Relaxed point defects in Ga2BiP (I-42d)

Each is one defect in a periodic cell, named by the atoms that it adds and removes. Nearby atoms may have rearranged, and its site needn't be the most stable one. Unless it was free, the lattice is the bulk crystal's, which may come from another functional.

S in place of one P atom (Bi12Ga24P11S, charge -1), loosely relaxed in r2SCAN+rVV10:
48
Lattice="2.9387 -8.8161 -5.7886 2.9387 8.8161 -5.7886 8.8161 -2.9387 5.7886" pbc="T T T"
Bi 5.888 2.865 -8.732
Bi 6.073 -2.721 -8.387
Ga 4.482 -4.656 -7.368
Ga 4.295 1.244 -7.249
Ga 8.142 -0.324 -6.394
Bi 8.728 -3.025 -5.993
P 5.848 -5.885 -5.83
P 11.725 -0.066 -5.842
P 5.831 5.826 -5.823
Bi 14.599 -2.984 -5.724
S 5.646 0.053 -5.672
Bi 2.93 2.964 -5.72
Ga 10.519 -1.635 -4.464
Ga 4.731 -7.408 -4.421
Ga 7.047 -4.41 -4.388
Ga 7.035 1.504 -4.309
Ga 12.969 -4.57 -4.189
Ga 4.496 -1.501 -4.238
Ga 4.617 4.509 -4.224
P 5.903 -8.851 -3.011
Bi 8.846 -5.845 -2.964
Bi 8.804 -0.08 -2.984
P 11.725 -2.981 -2.898
P 5.853 -2.95 -2.928
P 5.839 2.941 -2.893
P 11.724 2.89 -2.931
Bi 8.781 5.835 -2.902
Bi 2.823 0 -2.79
Ga 7.41 -7.645 -1.587
Ga 10.294 -10.042 -1.464
Ga 4.357 -4.14 -1.494
Ga 7.339 -1.773 -1.469
Ga 10.27 1.669 -1.493
Ga 10.279 -4.146 -1.428
Ga 1.352 -1.793 -1.389
Ga 4.408 1.738 -1.428
Ga 7.388 4.014 -1.424
Bi 5.864 -5.897 -0.094
Bi 11.728 -5.953 -0.04
P 8.787 -2.976 -0.016
Bi 5.881 -0.045 -0.022
P 8.87 2.864 -0.008
Ga 9.966 -7.423 1.431
Ga 7.582 -4.437 1.442
Ga 4.103 -1.517 1.38
Ga 9.967 -1.497 1.434
Ga 7.635 1.43 1.411
P 8.808 -0.013 2.875

S in place of one P atom (Bi12Ga24P11S, charge -3), loosely relaxed in r2SCAN+rVV10:
48
Lattice="2.9387 -8.8161 -5.7886 2.9387 8.8161 -5.7886 8.8161 -2.9387 5.7886" pbc="T T T"
Bi 5.818 0.03 -11.324
Bi 6.078 -2.871 -8.599
Bi 5.862 2.899 -8.523
Ga 5.107 0.337 -7.608
Ga 4.498 -4.64 -7.319
Ga 7.399 -0.438 -7.05
Bi 8.731 -2.765 -5.997
P 5.952 -5.824 -5.851
Bi 8.806 2.941 -5.675
P 5.855 5.813 -5.748
S 4.706 0.403 -5.247
Ga 6.993 0.951 -4.808
Ga 7.097 -4.278 -4.418
Ga 10.577 -1.526 -4.381
Ga 4.56 4.216 -4.4
Ga 4.793 -7.193 -4.304
Ga 12.87 -4.609 -4.243
Ga 4.329 -1.522 -4.004
P 5.97 2.757 -3.101
P 6.042 -8.71 -2.976
Bi 8.839 0.018 -3.002
Bi 8.857 -5.728 -2.897
P 11.803 -2.975 -2.928
P 5.894 -2.9 -2.869
P 11.714 2.967 -2.865
Bi 8.842 5.876 -2.84
Bi 2.677 0.066 -2.604
Ga 7.203 4.087 -1.554
Ga 7.432 -1.7 -1.466
Ga 4.5 1.787 -1.511
Ga 10.349 -9.995 -1.383
Ga 7.418 -7.494 -1.441
Ga 4.466 -4.114 -1.4
Ga 10.37 -4.048 -1.377
Ga 10.219 1.78 -1.405
Ga 1.299 -1.79 -1.216
Bi 11.797 -0.121 -0.363
P 8.697 2.969 -0.071
P 8.831 -8.796 0.006
Bi 11.736 -5.949 0.03
P 8.864 -2.872 0.025
Bi 5.896 -0.009 -0.009
Ga 7.672 -4.348 1.446
Ga 4.153 -1.507 1.439
Ga 10.082 -1.315 1.397
Ga 9.997 -7.377 1.538
Ga 7.595 1.512 1.465
P 8.815 0.046 2.897

S in place of one P atom (Bi12Ga24P11S, charge -2, atomic moments summing to 0.6 μB), loosely relaxed in r2SCAN+rVV10:
48
Lattice="2.9387 -8.8161 -5.7886 2.9387 8.8161 -5.7886 8.8161 -2.9387 5.7886" pbc="T T T"
Bi 5.811 0.028 -11.387
Bi 6.062 -2.853 -8.612
Bi 5.865 2.901 -8.608
Ga 5.117 0.456 -7.527
Ga 4.491 -4.623 -7.311
Ga 7.386 -0.547 -7.122
P 5.943 -5.824 -5.852
Bi 8.728 -2.761 -5.926
Bi 2.923 -2.999 -5.751
Bi 8.799 2.907 -5.761
P 5.845 5.814 -5.767
S 4.832 0.437 -5.175
Ga 7.027 1.093 -4.641
Ga 4.785 -7.237 -4.353
Ga 7.079 -4.301 -4.401
Ga 10.613 -1.521 -4.359
Ga 4.573 4.254 -4.399
Ga 12.891 -4.564 -4.253
Ga 4.347 -1.527 -3.998
P 6.029 -8.752 -3.026
Bi 8.856 -0.018 -2.953
P 5.946 2.834 -3.036
Bi 8.855 -5.748 -2.908
P 11.833 -2.975 -2.873
P 5.879 -2.925 -2.862
P 11.7 2.94 -2.875
Bi 8.83 5.877 -2.858
Bi 2.685 0.057 -2.615
Ga 7.406 -7.546 -1.503
Ga 7.41 -1.738 -1.455
Ga 4.487 1.785 -1.498
Ga 7.209 4.139 -1.508
Ga 10.341 -9.985 -1.423
Ga 4.418 -4.133 -1.421
Ga 10.349 -4.067 -1.378
Ga 10.222 1.787 -1.383
Ga 1.296 -1.802 -1.25
Bi 11.81 -0.114 -0.319
P 8.822 -8.806 -0.021
P 8.846 -2.903 0.034
Bi 5.91 -0.004 -0.026
P 8.707 2.994 -0.05
Ga 4.173 -1.516 1.394
Ga 10.072 -1.341 1.401
Ga 9.965 -7.376 1.501
Ga 7.64 -4.383 1.452
Ga 7.606 1.512 1.452
P 8.826 0.055 2.885

S in place of one P atom (Bi32Ga64P31S, charge +1), relaxed in r2SCAN+rVV10:
128
Lattice="0 -11.7549 -11.5771 -11.7549 0 -11.5771 11.7549 0 -11.5771" pbc="T T T"
P 2.937 -11.747 -31.822
Ga -1.489 -10.493 -30.447
Bi -2.946 -8.811 -28.923
P 0.001 -5.875 -28.93
Ga -4.712 -10.277 -27.495
Ga -1.18 -7.345 -27.494
Ga 1.259 -10.245 -27.441
Bi -2.956 -11.724 -26.026
P -5.88 -8.814 -26.036
P -0.012 -8.815 -26.039
P 5.878 -8.817 -26.039
P 0.002 -2.941 -26.037
Ga -7.364 -9.999 -24.606
Ga -1.473 -9.99 -24.58
Ga 4.4 -9.992 -24.599
Ga -4.396 -7.636 -24.598
Ga 1.489 -7.637 -24.604
Ga -1.48 -4.121 -24.604
Bi -5.88 -11.752 -23.162
Bi 0 -11.753 -23.152
Bi -0.001 -5.881 -23.166
P -8.815 -8.816 -23.142
P -2.941 -8.812 -23.134
P 2.941 -8.817 -23.14
P 8.817 -8.818 -23.139
P -2.94 -2.944 -23.142
P 2.94 -2.94 -23.14
Ga -9.992 -10.313 -21.729
Ga -4.12 -10.302 -21.707
Ga 1.762 -10.297 -21.704
Ga 7.635 -10.299 -21.708
Ga -7.634 -7.334 -21.707
Ga -1.755 -7.331 -21.704
Ga 4.123 -7.328 -21.709
Ga -4.12 -4.425 -21.708
Ga 1.765 -4.431 -21.716
Ga -1.759 -1.447 -21.729
Bi -5.876 -8.815 -20.271
Bi 0.002 -8.815 -20.269
Bi 5.875 -8.822 -20.272
Bi -0.031 -2.96 -20.296
P -8.812 -5.879 -20.246
P -2.941 -5.879 -20.246
P 2.94 -5.875 -20.246
P 8.816 -5.882 -20.245
P -2.937 -0.013 -20.247
Ga 1.481 -1.26 -18.867
Ga -7.32 -10.575 -18.816
Ga -1.452 -10.575 -18.813
Ga 4.418 -10.574 -18.811
Ga -4.424 -7.062 -18.813
Ga 1.458 -7.06 -18.816
Ga 7.327 -7.065 -18.821
Ga -10.3 -7.048 -18.814
Ga -7.33 -4.696 -18.811
Ga -1.456 -4.71 -18.81
Ga 4.427 -4.691 -18.819
Ga -4.433 -1.184 -18.817
Bi -8.81 -8.812 -17.4
Bi -2.938 -8.817 -17.379
Bi 2.938 -8.815 -17.374
P -5.877 -5.879 -17.35
P 0.001 -5.882 -17.352
P 5.877 -5.878 -17.351
Bi -2.945 -2.944 -17.397
P -5.88 -0.004 -17.353
S 0 -0.001 -17.363
P 5.882 0 -17.353
Bi 2.944 -2.944 -17.347
Ga -4.691 -10.269 -15.921
Ga 1.182 -10.273 -15.918
Ga -7.061 -7.359 -15.916
Ga -1.182 -7.366 -15.921
Ga 4.693 -7.359 -15.921
Ga -10.57 -4.391 -15.922
Ga -4.692 -4.4 -15.914
Ga 1.181 -4.41 -15.914
Ga 7.063 -4.396 -15.922
Ga -7.06 -1.489 -15.921
Ga -1.26 -1.51 -15.863
Ga 4.712 -1.479 -15.919
P 0 -8.817 -14.46
Bi -8.818 -5.879 -14.482
Bi -2.935 -5.88 -14.48
Bi 2.94 -5.88 -14.472
Bi 8.814 -5.878 -14.473
P -5.875 -2.941 -14.462
P 0.012 -2.94 -14.461
P 5.88 -2.943 -14.459
Bi 2.953 -0.034 -14.45
Ga -1.488 -9.996 -13.03
Ga -4.394 -7.636 -13.025
Ga 1.479 -7.637 -13.024
Ga -7.36 -4.122 -13.027
Ga -1.488 -4.119 -13.028
Ga 4.396 -4.12 -13.023
Ga -10.267 -1.762 -13.028
Ga -4.401 -1.765 -13.018
Ga 1.472 -1.765 -12.998
Ga 7.363 -1.759 -13.026
Bi -5.876 -5.878 -11.591
Bi 0.002 -5.874 -11.589
Bi 5.877 -5.878 -11.584
P -2.939 -2.94 -11.562
P 2.941 -2.944 -11.557
Bi 5.879 -0.004 -11.587
Ga -1.763 -7.326 -10.138
Ga -4.12 -4.429 -10.133
Ga 1.757 -4.425 -10.127
Ga -7.634 -1.46 -10.128
Ga -1.76 -1.458 -10.126
Ga 4.121 -1.454 -10.128
Bi 0.031 -8.801 -8.721
Bi -5.874 -2.938 -8.695
Bi -0.001 -2.943 -8.692
Bi 5.876 -2.944 -8.694
P -2.938 0 -8.67
P 2.939 -0.002 -8.669
Ga -1.457 -4.696 -7.237
Ga -4.418 -1.183 -7.237
Ga 1.452 -1.182 -7.238
Bi -2.937 -2.941 -5.798
Bi 2.94 -2.939 -5.803
P 0 -0.002 -5.773
Ga -1.18 -1.486 -4.342
Bi -2.941 -0.003 -2.904
Bi 2.941 -0.004 -2.905
Bi 0 0 -0.023

S in place of one P atom (Bi12Ga24P11S, charge -1), relaxed in HSE06:
48
Lattice="2.9387 -8.8161 -5.7886 2.9387 8.8161 -5.7886 8.8161 -2.9387 5.7886" pbc="T T T"
Bi 5.893 2.863 -8.731
Bi 6.093 -2.699 -8.375
Ga 4.488 -4.641 -7.384
Ga 4.293 1.251 -7.254
Ga 8.112 -0.354 -6.424
Bi 8.73 -3.04 -5.991
P 5.84 -5.877 -5.836
P 11.716 -0.068 -5.834
P 5.83 5.822 -5.814
Bi 14.603 -2.979 -5.722
S 5.623 0.068 -5.659
Bi 2.926 2.965 -5.726
Ga 10.507 -1.641 -4.46
Ga 4.734 -7.404 -4.416
Ga 7.049 -4.417 -4.384
Ga 7.04 1.503 -4.306
Ga 12.988 -4.571 -4.19
Ga 4.491 -1.507 -4.245
Ga 4.597 4.508 -4.22
P 5.92 -8.85 -3.018
Bi 8.851 -5.844 -2.956
Bi 8.803 -0.078 -2.99
P 5.85 -2.952 -2.925
P 11.733 -2.983 -2.901
P 5.833 2.942 -2.893
P 11.728 2.889 -2.929
Bi 8.778 5.835 -2.898
Bi 2.827 -0.002 -2.791
Ga 7.408 -7.636 -1.581
Ga 10.285 -10.046 -1.461
Ga 4.36 -4.15 -1.485
Ga 7.34 -1.766 -1.473
Ga 10.266 1.666 -1.494
Ga 10.285 -4.148 -1.43
Ga 1.358 -1.788 -1.389
Ga 4.404 1.736 -1.426
Ga 7.384 4.016 -1.425
Bi 5.864 -5.909 -0.087
Bi 11.733 -5.958 -0.047
P 8.788 -2.975 -0.016
Bi 5.886 -0.042 -0.028
P 8.874 2.869 -0.008
Ga 9.976 -7.424 1.429
Ga 7.579 -4.439 1.442
Ga 4.118 -1.516 1.377
Ga 9.971 -1.497 1.436
Ga 7.63 1.437 1.412
P 8.803 -0.015 2.878

S in place of one P atom (Bi12Ga24P11S, charge -3), loosely relaxed in HSE06:
48
Lattice="2.9387 -8.8161 -5.7886 2.9387 8.8161 -5.7886 8.8161 -2.9387 5.7886" pbc="T T T"
Bi 5.812 0.029 -11.326
Bi 6.083 -2.86 -8.6
Bi 5.871 2.908 -8.535
Ga 5.099 0.357 -7.601
Ga 4.496 -4.628 -7.321
Ga 7.402 -0.441 -7.062
Bi 8.731 -2.769 -5.989
P 5.94 -5.826 -5.849
Bi 8.811 2.939 -5.685
P 5.848 5.812 -5.743
S 4.717 0.421 -5.236
Ga 7.021 0.941 -4.813
Ga 7.099 -4.285 -4.419
Ga 10.57 -1.524 -4.377
Ga 4.554 4.212 -4.388
Ga 4.78 -7.205 -4.306
Ga 12.876 -4.603 -4.236
Ga 4.333 -1.515 -4.02
P 5.971 2.751 -3.091
P 6.049 -8.714 -2.984
Bi 8.841 0.014 -2.988
Bi 8.856 -5.73 -2.899
P 11.795 -2.973 -2.92
P 5.887 -2.903 -2.875
P 11.714 2.975 -2.861
Bi 8.839 5.877 -2.844
Bi 2.688 0.069 -2.613
Ga 7.204 4.094 -1.551
Ga 7.422 -1.702 -1.468
Ga 4.494 1.784 -1.507
Ga 10.348 -10.005 -1.391
Ga 7.418 -7.494 -1.446
Ga 4.466 -4.114 -1.394
Ga 10.364 -4.061 -1.376
Ga 10.222 1.778 -1.398
Ga 1.306 -1.777 -1.22
Bi 11.797 -0.133 -0.357
P 8.698 2.97 -0.064
P 8.834 -8.801 0.001
Bi 11.735 -5.953 0.034
P 8.861 -2.872 0.022
Bi 5.897 -0.007 -0.015
Ga 7.664 -4.346 1.445
Ga 4.163 -1.508 1.429
Ga 10.088 -1.321 1.398
Ga 9.992 -7.376 1.538
Ga 7.587 1.508 1.464
P 8.818 0.048 2.897

S in place of one P atom (Bi12Ga24P11S, charge -2, atomic moments summing to 0.5 μB), relaxed in HSE06:
48
Lattice="2.9387 -8.8161 -5.7886 2.9387 8.8161 -5.7886 8.8161 -2.9387 5.7886" pbc="T T T"
Bi 5.804 0.013 -11.42
Bi 5.989 -2.924 -8.698
Bi 5.84 2.921 -8.629
Ga 5.179 0.464 -7.541
Ga 7.305 -0.813 -7.376
Ga 4.448 -4.63 -7.299
Bi 8.716 -2.732 -5.863
P 5.898 -5.824 -5.836
Bi 2.949 -2.936 -5.772
Bi 8.755 2.868 -5.812
P 5.836 5.828 -5.8
S 5.155 0.448 -5.105
Ga 4.556 4.275 -4.453
Ga 4.73 -7.245 -4.357
Ga 7.087 -4.334 -4.391
Ga 10.617 -1.506 -4.362
Ga 12.867 -4.506 -4.241
Ga 7.043 1.444 -4.196
Ga 4.453 -1.491 -4.039
P 6.011 -8.778 -3.091
Bi 8.816 -5.798 -2.887
P 5.894 -2.94 -2.859
Bi 8.909 0 -2.902
P 11.693 2.937 -2.887
P 5.857 3.01 -2.871
Bi 8.788 5.862 -2.871
P 11.81 -2.916 -2.845
Bi 2.718 0.04 -2.698
Ga 10.33 -10.028 -1.46
Ga 7.364 -7.629 -1.503
Ga 4.393 -4.136 -1.452
Ga 7.427 -1.739 -1.474
Ga 4.414 1.77 -1.465
Ga 10.317 -4.075 -1.415
Ga 7.23 4.205 -1.351
Ga 1.312 -1.771 -1.31
Ga 10.3 1.751 -1.323
Bi 11.871 -0.198 -0.328
Bi 5.916 -0.002 -0.067
P 8.84 -8.815 -0.039
P 8.818 -2.938 0.032
P 8.756 2.966 -0.016
Ga 4.184 -1.516 1.346
Ga 7.572 -4.425 1.442
Ga 10.072 -1.359 1.367
Ga 9.986 -7.341 1.468
Ga 7.591 1.495 1.453
P 8.826 0.03 2.87

Te in place of one P atom (Bi12Ga24P11Te, charge -1), loosely relaxed in r2SCAN+rVV10:
48
Lattice="2.9387 -8.8161 -5.7886 2.9387 8.8161 -5.7886 8.8161 -2.9387 5.7886" pbc="T T T"
Bi 5.877 -0.007 -11.487
Bi 6.036 -3.004 -8.472
Ga 6.46 -0.237 -8.37
Ga 4.271 1.332 -7.376
Ga 4.369 -4.712 -7.241
Bi 8.637 -2.684 -6.072
P 5.948 -5.794 -5.843
P 11.758 -0.041 -5.814
P 5.9 5.83 -5.761
Bi 8.863 2.88 -5.739
Bi 2.925 2.989 -5.723
Te 5.817 -0.039 -5.617
Ga 10.544 -1.617 -4.485
Ga 4.884 -7.301 -4.437
Ga 7.168 -4.278 -4.432
Ga 4.732 4.379 -4.282
Ga 13.024 -4.561 -4.193
Ga 7.251 1.523 -4.058
Ga 4.459 -1.616 -3.999
P 5.951 -8.84 -2.984
Bi 3.009 -5.847 -2.966
Bi 8.795 -5.842 -2.904
P 11.728 -2.975 -2.948
P 11.757 2.9 -2.865
Bi 8.808 5.797 -2.85
P 5.908 -3.019 -2.812
Bi 8.977 -0.112 -2.842
P 5.939 2.976 -2.81
Bi 2.81 0.015 -2.707
Ga 10.278 -10.051 -1.454
Ga 7.349 -7.667 -1.476
Ga 4.437 -4.198 -1.372
Ga 10.289 -4.119 -1.446
Ga 7.371 -1.757 -1.423
Ga 4.458 1.764 -1.433
Ga 10.266 1.763 -1.391
Ga 1.397 -1.821 -1.322
Ga 7.265 4.189 -1.226
Bi 11.718 -5.896 0.024
P 8.829 -2.957 0.025
Bi 5.923 0 0.004
P 8.821 2.939 0.037
Ga 9.968 -7.374 1.435
Ga 4.198 -1.503 1.434
Ga 7.662 -4.422 1.485
Ga 9.994 -1.476 1.474
Ga 7.627 1.494 1.487
P 8.787 -0.022 2.906

Te in place of one P atom (Bi12Ga24P11Te, atomic moments summing to 0.6 μB), loosely relaxed in r2SCAN+rVV10:
48
Lattice="2.9387 -8.8161 -5.7886 2.9387 8.8161 -5.7886 8.8161 -2.9387 5.7886" pbc="T T T"
Bi 5.875 -0.003 -11.454
Bi 5.881 -3.041 -8.682
Ga 6.783 -0.553 -8.108
Ga 4.24 1.33 -7.398
Ga 4.386 -4.72 -7.192
Bi 8.577 -2.667 -6.076
P 5.953 -5.822 -5.823
P 11.761 -0.053 -5.783
P 5.901 5.854 -5.775
Bi 8.876 2.922 -5.734
Te 5.803 -0.003 -5.645
Ga 10.488 -1.599 -4.484
Ga 4.831 -7.294 -4.41
Ga 7.182 -4.313 -4.417
Ga 12.915 -4.5 -4.299
Ga 4.749 4.379 -4.334
Ga 7.24 1.587 -4.076
Ga 4.484 -1.661 -4.035
P 6.022 -8.764 -3.003
P 11.694 -2.968 -2.953
Bi 3.009 -5.888 -2.947
Bi 8.816 -5.853 -2.888
P 11.756 2.914 -2.865
P 5.919 -3.038 -2.82
Bi 8.93 -0.086 -2.844
P 5.916 3.006 -2.808
Bi 8.825 5.819 -2.819
Bi 2.856 0.012 -2.742
Ga 10.313 -10.032 -1.422
Ga 7.386 -7.64 -1.422
Ga 4.432 -4.191 -1.38
Ga 10.285 -4.116 -1.439
Ga 7.357 -1.76 -1.42
Ga 4.465 1.756 -1.425
Ga 10.253 1.779 -1.409
Ga 1.403 -1.785 -1.34
Ga 7.241 4.228 -1.247
Bi 11.708 -5.906 0.022
P 8.832 -2.947 0.018
Bi 5.92 -0.003 0.02
Bi 11.723 0.058 0.039
P 8.766 2.937 -0.004
Ga 4.203 -1.526 1.45
Ga 9.971 -7.39 1.466
Ga 7.67 -4.394 1.496
Ga 10.009 -1.485 1.473
Ga 7.634 1.483 1.493
P 8.821 -0.014 2.91

Te in place of one P atom (Bi32Ga64P31Te, charge +1), relaxed in r2SCAN+rVV10:
128
Lattice="0 -11.7549 -11.5771 -11.7549 0 -11.5771 11.7549 0 -11.5771" pbc="T T T"
Ga -1.624 -10.39 -30.573
P 0 -5.869 -28.927
Ga -4.715 -10.273 -27.499
Ga -1.174 -7.336 -27.486
Ga 1.357 -10.115 -27.313
Bi -2.983 -11.718 -25.995
P -5.881 -8.811 -26.036
P -0.011 -8.761 -25.982
P 5.876 -8.815 -26.036
P 0.002 -2.937 -26.038
Ga -7.368 -9.996 -24.611
Ga -1.472 -9.988 -24.567
Ga 4.406 -9.983 -24.583
Ga -4.395 -7.634 -24.599
Ga 1.494 -7.594 -24.567
Ga -1.488 -4.11 -24.607
Bi -5.868 -11.74 -23.174
Bi -0.016 -5.864 -23.159
Bi -0.003 -11.752 -23.14
P -8.816 -8.815 -23.144
P -2.944 -8.809 -23.128
P 2.94 -8.809 -23.131
P 8.81 -8.809 -23.149
P 2.942 -2.944 -23.148
Ga 7.593 -10.285 -21.751
Ga -9.996 -10.322 -21.741
Ga -4.118 -10.302 -21.701
Ga 1.762 -10.292 -21.699
Ga -7.635 -7.331 -21.709
Ga -1.761 -7.325 -21.697
Ga 4.122 -7.322 -21.704
Ga -4.124 -4.42 -21.711
Ga 1.767 -4.44 -21.731
Ga -1.765 -1.43 -21.74
P -8.761 -11.75 -20.3
Bi -5.874 -8.808 -20.275
Bi -0.005 -8.815 -20.268
Bi 5.872 -8.812 -20.271
Bi -0.036 -2.98 -20.336
P 2.936 -11.753 -20.243
P -8.815 -5.883 -20.241
P -2.946 -5.87 -20.243
P 2.936 -5.873 -20.246
P 8.814 -5.879 -20.245
Ga 1.613 -1.361 -18.999
Ga -7.308 -10.581 -18.823
Ga -1.453 -10.573 -18.81
Ga 4.415 -10.563 -18.816
Ga -10.307 -7.052 -18.807
Ga -4.429 -7.055 -18.813
Ga 1.451 -7.059 -18.82
Ga 7.318 -7.048 -18.818
Ga -7.331 -4.698 -18.811
Ga -1.45 -4.706 -18.812
Ga 4.428 -4.703 -18.815
Ga -4.455 -1.167 -18.827
P 5.863 -11.751 -17.352
Bi -8.768 -8.791 -17.399
Bi -2.945 -8.815 -17.383
Bi 2.934 -8.81 -17.376
P -0.005 -5.886 -17.353
P 5.874 -5.875 -17.352
Bi -2.987 -2.962 -17.418
Te -0.008 -0.003 -17.362
P 5.884 0 -17.351
Bi 8.785 -8.771 -17.34
P -5.878 -5.875 -17.35
Bi 2.958 -2.979 -17.341
Ga -4.695 -10.264 -15.92
Ga 1.179 -10.267 -15.922
Ga -7.044 -7.351 -15.915
Ga -1.192 -7.369 -15.924
Ga 4.693 -7.361 -15.925
Ga -10.567 -4.384 -15.921
Ga -4.708 -4.398 -15.918
Ga 1.166 -4.417 -15.91
Ga 7.055 -4.39 -15.923
Ga -7.062 -1.488 -15.919
Ga 4.708 -1.479 -15.923
Ga -1.368 -1.645 -15.737
Bi 2.937 -11.753 -14.49
P -0.006 -8.815 -14.463
Bi -8.814 -5.874 -14.488
Bi -2.944 -5.88 -14.488
Bi 2.939 -5.884 -14.476
Bi 8.807 -5.87 -14.473
P -5.877 -2.938 -14.459
P 5.872 -2.941 -14.458
P 0.005 -2.993 -14.405
Bi 2.979 -0.034 -14.417
Ga -1.497 -9.991 -13.037
Ga -4.396 -7.626 -13.034
Ga 1.481 -7.641 -13.031
Ga -1.499 -4.16 -12.989
Ga -7.36 -4.124 -13.033
Ga 4.386 -4.122 -13.024
Ga -10.262 -1.761 -13.034
Ga -4.41 -1.766 -13.004
Ga 1.465 -1.763 -12.989
Ga 7.361 -1.755 -13.036
Bi -0.004 -11.752 -11.617
Bi -5.878 -5.876 -11.589
Bi 0.012 -5.888 -11.58
Bi 5.875 -5.877 -11.587
P -2.945 -2.942 -11.553
P 2.939 -2.943 -11.552
P 8.808 -2.935 -11.567
Bi 5.864 -0.011 -11.599
Ga -1.771 -7.312 -10.153
Ga -7.597 -1.467 -10.167
Ga -4.126 -4.428 -10.126
Ga 1.759 -4.428 -10.122
Ga -1.763 -1.461 -10.119
Ga 4.116 -1.45 -10.125
Bi 0.027 -8.774 -8.761
Bi -5.876 -2.944 -8.69
Bi 0.003 -2.941 -8.689
Bi 5.872 -2.944 -8.698
P -2.939 -0.001 -8.664
P 8.755 -0.001 -8.725
Ga -1.456 -4.694 -7.239
Ga -4.422 -1.187 -7.238
Ga 1.451 -1.179 -7.234
Bi -2.94 -2.941 -5.799
Bi 2.942 -2.937 -5.803
P -0.001 0.001 -5.771
Ga -1.182 -1.486 -4.345
Bi -2.942 -0.001 -2.912

Te in place of one P atom (Bi12Ga24P11Te, charge -1), relaxed in HSE06:
48
Lattice="2.9387 -8.8161 -5.7886 2.9387 8.8161 -5.7886 8.8161 -2.9387 5.7886" pbc="T T T"
Bi 5.878 -0.001 -11.486
Bi 6.025 -3.011 -8.485
Ga 6.481 -0.268 -8.34
Ga 4.291 1.322 -7.376
Ga 4.379 -4.714 -7.24
Bi 8.603 -2.651 -6.093
P 5.956 -5.796 -5.838
P 11.748 -0.049 -5.802
P 5.896 5.833 -5.758
Bi 8.859 2.884 -5.741
Bi 2.928 2.98 -5.732
Te 5.828 -0.054 -5.608
Ga 10.517 -1.625 -4.48
Ga 4.872 -7.297 -4.431
Ga 7.195 -4.282 -4.43
Ga 4.723 4.374 -4.283
Ga 13.023 -4.556 -4.203
Ga 7.245 1.53 -4.062
Ga 4.467 -1.623 -4.007
P 5.953 -8.833 -2.984
Bi 3.004 -5.851 -2.975
Bi 8.801 -5.852 -2.894
P 11.733 -2.968 -2.946
P 11.751 2.905 -2.867
P 5.913 -3.027 -2.815
Bi 8.973 -0.106 -2.845
P 5.942 2.984 -2.801
Bi 8.801 5.8 -2.845
Bi 2.819 0.014 -2.714
Ga 7.349 -7.666 -1.469
Ga 10.274 -10.055 -1.448
Ga 4.43 -4.2 -1.376
Ga 10.292 -4.119 -1.45
Ga 7.371 -1.751 -1.429
Ga 4.46 1.755 -1.434
Ga 10.268 1.756 -1.386
Ga 1.401 -1.807 -1.332
Ga 7.258 4.215 -1.217
Bi 11.73 -5.894 0.012
P 8.829 -2.955 0.021
Bi 5.925 -0.002 0.007
P 8.815 2.942 0.031
Ga 9.972 -7.365 1.429
Ga 4.199 -1.504 1.44
Ga 7.648 -4.416 1.484
Ga 10.003 -1.479 1.474
Ga 7.629 1.49 1.486
P 8.79 -0.026 2.91

Te in place of one P atom (Bi12Ga24P11Te, atomic moments summing to 0.5 μB), loosely relaxed in HSE06:
48
Lattice="2.9387 -8.8161 -5.7886 2.9387 8.8161 -5.7886 8.8161 -2.9387 5.7886" pbc="T T T"
Bi 5.874 -0.007 -11.463
Bi 5.876 -3.048 -8.685
Ga 6.794 -0.583 -8.077
Ga 4.227 1.335 -7.397
Ga 4.383 -4.712 -7.186
Bi 8.586 -2.678 -6.068
P 5.951 -5.82 -5.819
P 11.764 -0.043 -5.785
P 5.907 5.856 -5.775
Bi 8.875 2.914 -5.738
Te 5.787 0.014 -5.639
Ga 10.481 -1.59 -4.484
Ga 4.83 -7.304 -4.41
Ga 7.182 -4.304 -4.418
Ga 12.929 -4.505 -4.289
Ga 4.745 4.374 -4.34
Ga 7.259 1.574 -4.072
Ga 4.479 -1.657 -4.042
P 6.022 -8.774 -2.997
P 11.688 -2.975 -2.957
Bi 3.008 -5.889 -2.942
Bi 8.815 -5.853 -2.899
P 11.758 2.915 -2.86
P 5.917 -3.028 -2.818
Bi 8.927 -0.09 -2.835
P 5.91 2.991 -2.817
Bi 8.834 5.821 -2.821
Bi 2.861 0.013 -2.749
Ga 10.307 -10.036 -1.427
Ga 7.387 -7.629 -1.424
Ga 4.433 -4.197 -1.383
Ga 10.278 -4.124 -1.438
Ga 7.358 -1.755 -1.411
Ga 4.456 1.747 -1.426
Ga 10.242 1.784 -1.411
Ga 1.409 -1.776 -1.342
Ga 7.238 4.234 -1.269
Bi 11.711 -5.9 0.016
P 8.833 -2.947 0.027
Bi 5.923 0.002 0.014
Bi 11.717 0.064 0.034
P 8.758 2.95 0
Ga 4.222 -1.523 1.445
Ga 9.982 -7.381 1.465
Ga 7.661 -4.402 1.496
Ga 10.017 -1.482 1.474
Ga 7.635 1.48 1.493
P 8.824 -0.015 2.914
